Relaxed structures: Fm-3m Ir(100) on Pbca PdS2(001)

4 cells of Ir(100) on 1 of PdS2(001), with [01-1] along [100]; the film is strained by +2.6% and +1.1% in the plane and −1.3% along its normal. The learned potential PET-MAD placed the film on the substrate, for up to three pairs of terminations. DFT then relaxed up to 6 Å on each side of the interface, with the rest of the substrate held and the rest of the film rigid, and the same atoms of each slab alone.

The interface (Ir28Pd12S24), relaxed in r2SCAN+rVV10:
64
Lattice="5.4799 0 0 0 5.5589 0 0 0 48" pbc="T T F"
S 3.313 2.149 7.306
S 4.91 4.926 7.306
Pd 5.473 2.764 7.955
Pd 2.749 5.544 7.952
S 0.579 0.596 8.538
S 2.164 3.379 8.537
S 3.317 0.614 11.048
S 4.904 3.392 11.048
Pd 0 0 11.655
Pd 2.74 2.779 11.655
S 0.574 2.168 12.272
S 2.166 4.947 12.272
S 3.314 2.168 14.81
S 4.906 4.947 14.81
Pd 2.74 0 15.426
Pd 0 2.779 15.426
S 0.574 0.612 16.043
S 2.166 3.391 16.043
S 3.314 0.612 18.581
S 4.906 3.391 18.581
Pd 0 0 19.198
Pd 2.74 2.779 19.198
S 0.574 2.168 19.815
S 2.166 4.947 19.815
S 3.314 2.168 22.352
S 4.906 4.947 22.352
Pd 2.744 0.001 22.982
Pd 5.476 2.78 22.982
S 0.572 0.61 23.597
S 2.168 3.389 23.597
S 3.307 0.759 25.97
S 4.916 3.539 25.97
Pd 0.001 0.145 26.648
Pd 2.742 2.924 26.648
S 0.561 2.307 27.291
S 2.183 5.086 27.292
Ir 5.475 2.542 29.411
Ir 2.752 5.321 29.411
Ir 2.78 2.529 29.474
Ir 5.447 5.308 29.474
Ir 1.378 1.145 31.273
Ir 4.113 1.142 31.276
Ir 1.369 3.924 31.273
Ir 4.115 3.921 31.276
Ir 0.015 2.542 33.184
Ir 2.749 2.54 33.169
Ir 2.733 5.321 33.184
Ir 5.478 5.319 33.169
Ir 1.373 1.149 35.067
Ir 4.114 1.149 35.067
Ir 1.373 3.929 35.067
Ir 4.114 3.929 35.067
Ir 0.004 2.538 36.974
Ir 2.744 2.538 36.974
Ir 0.004 5.318 36.974
Ir 2.744 5.318 36.974
Ir 1.376 1.146 38.879
Ir 4.116 1.146 38.879
Ir 1.376 3.926 38.879
Ir 4.116 3.926 38.879
Ir 0.009 2.534 40.664
Ir 2.748 2.534 40.664
Ir 0.009 5.313 40.664
Ir 2.748 5.313 40.664

The strained slab of Fm-3m Ir(100) alone (Ir28), relaxed in r2SCAN+rVV10:
28
Lattice="5.4799 0 0 0 5.5589 0 0 0 25.6" pbc="T T F"
Ir 0.004 2.543 7.228
Ir 2.744 2.543 7.228
Ir 0.004 5.322 7.228
Ir 2.744 5.322 7.228
Ir 1.374 1.153 9
Ir 4.114 1.153 9
Ir 1.374 3.932 9
Ir 4.114 3.932 9
Ir 0.004 2.542 10.913
Ir 2.744 2.542 10.913
Ir 0.004 5.322 10.913
Ir 2.744 5.322 10.913
Ir 1.373 1.153 12.798
Ir 4.114 1.153 12.798
Ir 1.373 3.932 12.798
Ir 4.114 3.932 12.798
Ir 0.004 2.542 14.705
Ir 2.744 2.542 14.705
Ir 0.004 5.322 14.705
Ir 2.744 5.322 14.705
Ir 1.376 1.15 16.61
Ir 4.116 1.15 16.61
Ir 1.376 3.929 16.61
Ir 4.116 3.929 16.61
Ir 0.009 2.538 18.396
Ir 2.748 2.538 18.396
Ir 0.009 5.317 18.396
Ir 2.748 5.317 18.396
